Relaxed structures: I41/amd TiO2(112) on Fd-3m C(100)

2 cells of TiO2(112) on 9 of C(100), with [1-31] along [011]; the film is strained by −0.3% and −2.2% in the plane and +1.5% along its normal. The learned potential PET-MAD placed the film on the substrate, for up to three pairs of terminations. DFT then relaxed up to 6 Å on each side of the interface, with the rest of the substrate held and the rest of the film rigid, and the same atoms of each slab alone.

The interface (144 C, 18 H, 64 O and 32 Ti atoms), relaxed in r2SCAN+rVV10:
258
Lattice="7.5494 0 0 0 7.5494 0 0 0 48" pbc="T T F"
H 2.271 1.26 7.114
H 4.787 1.26 7.114
H 7.304 1.26 7.114
H 2.271 3.776 7.114
H 4.787 3.776 7.114
H 7.304 3.776 7.114
H 2.271 6.293 7.114
H 4.787 6.293 7.114
H 7.304 6.293 7.114
H 1.154 1.255 7.88
H 3.671 1.255 7.88
H 6.187 1.255 7.88
H 1.154 3.772 7.88
H 3.671 3.772 7.88
H 6.187 3.772 7.88
H 1.154 6.288 7.88
H 3.671 6.288 7.88
H 6.187 6.288 7.88
C 0.148 1.259 8.132
C 2.665 1.259 8.132
C 5.181 1.259 8.132
C 0.148 3.775 8.132
C 2.665 3.775 8.132
C 5.181 3.775 8.132
C 0.148 6.292 8.132
C 2.665 6.292 8.132
C 5.181 6.292 8.132
C 2.511 0.001 8.966
C 5.028 0.001 8.966
C 7.544 0.001 8.966
C 2.511 2.517 8.966
C 5.028 2.517 8.966
C 7.544 2.517 8.966
C 2.511 5.034 8.966
C 5.028 5.034 8.966
C 7.544 5.034 8.966
C 1.256 0 9.866
C 3.773 0 9.866
C 6.289 0 9.866
C 1.256 2.517 9.866
C 3.773 2.517 9.866
C 6.289 2.517 9.866
C 1.256 5.033 9.866
C 3.773 5.033 9.866
C 6.289 5.033 9.866
C 1.259 1.258 10.749
C 3.775 1.258 10.749
C 6.292 1.258 10.749
C 1.259 3.775 10.749
C 3.775 3.775 10.749
C 6.292 3.775 10.749
C 1.259 6.291 10.749
C 3.775 6.291 10.749
C 6.292 6.291 10.749
C 0 1.258 11.637
C 2.516 1.258 11.637
C 5.033 1.258 11.637
C 0 3.774 11.637
C 2.516 3.774 11.637
C 5.033 3.774 11.637
C 0 6.291 11.637
C 2.516 6.291 11.637
C 5.033 6.291 11.637
C 0 0 12.523
C 2.517 0 12.523
C 5.033 0 12.523
C 0 2.517 12.523
C 2.517 2.517 12.523
C 5.033 2.517 12.523
C 0 5.033 12.523
C 2.517 5.033 12.523
C 5.033 5.033 12.523
C 1.258 0 13.412
C 3.775 0 13.412
C 6.291 0 13.412
C 1.258 2.517 13.412
C 3.775 2.517 13.412
C 6.291 2.517 13.412
C 1.258 5.033 13.412
C 3.775 5.033 13.412
C 6.291 5.033 13.412
C 1.258 1.258 14.302
C 3.775 1.258 14.302
C 6.291 1.258 14.302
C 1.258 3.775 14.302
C 3.775 3.775 14.302
C 6.291 3.775 14.302
C 1.258 6.291 14.302
C 3.775 6.291 14.302
C 6.291 6.291 14.302
C 0 1.258 15.192
C 2.517 1.258 15.192
C 5.033 1.258 15.192
C 0 3.775 15.192
C 2.517 3.775 15.192
C 5.033 3.775 15.192
C 0 6.291 15.192
C 2.517 6.291 15.192
C 5.033 6.291 15.192
C 0 0 16.081
C 2.517 0 16.081
C 5.033 0 16.081
C 0 2.517 16.081
C 2.517 2.517 16.081
C 5.033 2.517 16.081
C 0 5.033 16.081
C 2.517 5.033 16.081
C 5.033 5.033 16.081
C 1.258 0 16.971
C 3.775 0 16.971
C 6.291 0 16.971
C 1.258 2.517 16.971
C 3.775 2.517 16.971
C 6.291 2.517 16.971
C 1.258 5.033 16.971
C 3.775 5.033 16.971
C 6.291 5.033 16.971
C 3.769 3.774 17.845
C 6.294 3.771 17.844
C 3.767 6.298 17.846
C 6.294 6.295 17.84
C 1.258 1.256 17.891
C 3.766 1.254 17.86
C 6.293 1.258 17.858
C 1.262 3.771 17.878
C 1.255 6.295 17.882
C 5.029 1.261 18.709
C 5.03 3.775 18.688
C 5.03 6.304 18.681
C 2.523 1.247 18.804
C 7.54 1.259 18.79
C 2.531 3.772 18.78
C 7.545 3.764 18.767
C 2.52 6.301 18.786
C 7.536 6.292 18.772
C 5.026 5.05 19.503
C 5.035 2.529 19.562
C 7.504 5.018 19.642
C 5.025 7.545 19.557
C 2.566 2.512 19.689
C 7.523 2.52 19.693
C 2.553 5.049 19.668
C 2.53 7.531 19.736
C 7.503 7.543 19.686
C 3.868 5.047 20.493
C 6.197 5.048 20.456
C 6.207 7.536 20.524
C 1.293 2.488 20.572
C 3.87 2.53 20.562
C 6.204 2.522 20.552
C 1.257 5.051 20.584
C 3.862 7.546 20.574
C 1.194 7.514 20.661
C 1.284 3.755 21.322
C 5.8 3.831 21.318
C 5.988 6.267 21.305
C 4.235 1.266 21.37
C 5.827 1.255 21.37
C 4.2 3.832 21.352
C 4.155 6.27 21.35
C 1.185 1.252 21.457
C 1.049 6.243 21.48
O 2.009 1.166 22.548
O 1.157 3.734 22.562
O 6.222 1.239 22.703
O 6.18 4.052 22.651
Ti 4.624 5.409 23.218
Ti 7.544 5.36 23.278
Ti 0.431 1.856 23.39
Ti 3.811 1.137 23.503
O 3.704 6.968 24.129
O 6.224 6.046 24.325
O 2.507 2.13 24.559
O 7.388 3.292 24.6
O 3.748 4.569 24.639
O 1.178 5.845 24.636
O 0.045 0.818 24.836
O 4.903 1.938 24.838
Ti 2.792 5.903 25.739
Ti 6.549 2.255 25.825
Ti 3.563 2.961 25.759
Ti 7.39 6.791 25.857
O 2.449 4.338 26.744
O 6.279 0.482 26.833
O 5.279 3.359 26.805
O 1.506 7.041 26.767
O 3.904 6.693 27.073
O 2.918 1.905 27.229
O 6.679 5.641 27.156
O 0.119 2.832 27.251
Ti 2.628 0.255 28.167
Ti 1.739 3.142 28.166
Ti 6.403 4.03 28.167
Ti 5.514 6.917 28.166
O 4.267 0.509 29.174
O 1.475 1.498 29.165
O 0.493 4.283 29.174
O 5.249 5.273 29.165
O 6.674 0.092 29.529
O 5.686 2.873 29.537
O 2.899 3.867 29.529
O 1.911 6.647 29.537
Ti 0.759 0.347 30.533
Ti 5.423 1.235 30.535
Ti 4.534 4.122 30.533
Ti 1.648 5.01 30.535
O 7.062 1.489 31.542
O 4.269 2.478 31.532
O 3.287 5.263 31.542
O 0.495 6.253 31.532
O 4.706 0.078 31.904
O 1.919 1.072 31.897
O 0.931 3.853 31.904
O 5.694 4.847 31.897
Ti 3.554 1.327 32.901
Ti 0.668 2.215 32.902
Ti 7.328 5.102 32.901
Ti 4.443 5.99 32.902
O 2.307 2.469 33.909
O 7.064 3.458 33.899
O 6.082 6.243 33.909
O 3.289 7.233 33.899
O 7.5 1.058 34.271
O 4.714 2.052 34.264
O 3.726 4.833 34.271
O 0.939 5.827 34.264
Ti 6.348 2.307 35.268
Ti 3.463 3.195 35.269
Ti 2.574 6.082 35.268
Ti 7.237 6.97 35.269
O 6.066 0.639 36.252
O 5.131 3.476 36.256
O 2.292 4.414 36.252
O 1.356 7.25 36.256
O 2.803 2.012 36.628
O 7.534 2.971 36.624
O 6.578 5.787 36.628
O 3.759 6.746 36.624
Ti 2.561 0.427 37.616
Ti 1.567 3.208 37.617
Ti 6.336 4.201 37.616
Ti 5.342 6.983 37.617
O 4.182 0.582 38.681
O 1.412 1.588 38.679
O 0.407 4.356 38.681
O 5.187 5.363 38.679
O 6.596 0.103 38.888
O 5.669 2.949 38.89
O 2.821 3.878 38.888
O 1.895 6.723 38.89
Ti 0.459 0.356 39.925
Ti 5.414 1.534 39.924
Ti 4.234 4.13 39.925
Ti 1.639 5.309 39.924
O 7.007 1.477 40.921
O 4.294 2.539 40.923
O 3.232 5.252 40.921
O 0.52 6.314 40.923

The strained slab of I41/amd TiO2(112) alone (64 O and 32 Ti atoms), relaxed in r2SCAN+rVV10:
96
Lattice="7.5494 0 0 0 7.5494 0 0 0 32" pbc="T T F"
O 4.703 0.025 6.793
O 2.002 1.099 6.792
O 0.929 3.799 6.792
O 5.777 4.874 6.792
Ti 3.591 1.039 7.782
Ti 0.987 2.209 7.782
Ti 7.366 4.814 7.782
Ti 4.762 5.984 7.782
O 2.387 2.467 8.836
O 7.107 3.413 8.834
O 6.161 6.242 8.836
O 3.332 7.188 8.834
O 0.026 0.984 9.025
O 4.816 2 9.024
O 3.801 4.758 9.025
O 1.042 5.775 9.024
Ti 6.45 2.148 10.096
Ti 3.652 3.125 10.098
Ti 2.676 5.922 10.096
Ti 7.427 6.899 10.098
O 6.198 0.562 11.089
O 5.238 3.374 11.091
O 2.423 4.337 11.089
O 1.463 7.149 11.091
O 2.93 1.933 11.462
O 0.093 2.873 11.457
O 6.705 5.707 11.462
O 3.868 6.648 11.457
Ti 2.642 0.271 12.449
Ti 1.753 3.157 12.447
Ti 6.417 4.046 12.449
Ti 5.528 6.932 12.447
O 1.488 1.514 13.446
O 5.263 5.289 13.446
O 4.281 0.524 13.456
O 0.506 4.299 13.456
O 6.688 0.108 13.811
O 5.7 2.888 13.818
O 2.913 3.882 13.811
O 1.925 6.663 13.818
Ti 0.773 0.363 14.815
Ti 5.437 1.251 14.816
Ti 4.548 4.137 14.815
Ti 1.662 5.026 14.816
O 7.076 1.504 15.823
O 4.283 2.494 15.813
O 3.301 5.279 15.823
O 0.508 6.269 15.813
O 4.72 0.094 16.185
O 1.933 1.088 16.178
O 0.945 3.868 16.185
O 5.708 4.862 16.178
Ti 3.568 1.343 17.182
Ti 0.682 2.231 17.183
Ti 7.342 5.117 17.182
Ti 4.457 6.006 17.183
O 2.321 2.484 18.19
O 7.078 3.474 18.18
O 6.096 6.259 18.19
O 3.303 7.249 18.18
O 4.728 2.068 18.545
O 0.953 5.842 18.545
O 7.514 1.074 18.552
O 3.74 4.848 18.552
Ti 6.362 2.323 19.549
Ti 2.588 6.098 19.549
Ti 3.476 3.211 19.55
Ti 7.251 6.986 19.55
O 6.08 0.655 20.533
O 5.145 3.491 20.537
O 2.306 4.43 20.533
O 1.37 7.266 20.537
O 2.817 2.028 20.909
O 7.548 2.987 20.905
O 6.592 5.802 20.909
O 3.773 6.762 20.905
Ti 2.575 0.442 21.897
Ti 1.581 3.223 21.898
Ti 6.35 4.217 21.897
Ti 5.356 6.998 21.898
O 4.196 0.597 22.963
O 1.426 1.604 22.96
O 0.421 4.372 22.963
O 5.201 5.378 22.96
O 6.61 0.119 23.17
O 5.683 2.964 23.171
O 2.835 3.893 23.17
O 1.909 6.739 23.171
Ti 0.473 0.371 24.206
Ti 5.428 1.55 24.205
Ti 4.248 4.146 24.206
Ti 1.653 5.325 24.205
O 7.021 1.493 25.202
O 4.308 2.554 25.204
O 3.246 5.268 25.202
O 0.533 6.329 25.204
